Relaxed structures from a DFT study of PtO2 (Pnnm)

They can include metastable forms and reference structures, such as a clean host or a free molecule. Learned potentials proposed many of the starting structures, and made any amorphous part.

A crystal (PtO2), relaxed in rev-vdW-DF2:
{"group": "Pnnm", "cell": {"a": 4.512, "b": 4.56, "c": 3.17}, "sites": [["O", "4g", 0.1371, 0.7586, 0], ["Pt", "2b", 0, 0, 0.5]]}

A crystal (PtO2), relaxed in rev-vdW-DF2:
{"group": "P4_2/mnm", "cell": {"a": 4.548, "c": 3.222}, "sites": [["O", "4f", 0.1903, 0.1903, 0], ["Pt", "2b", 0, 0, 0.5]]}
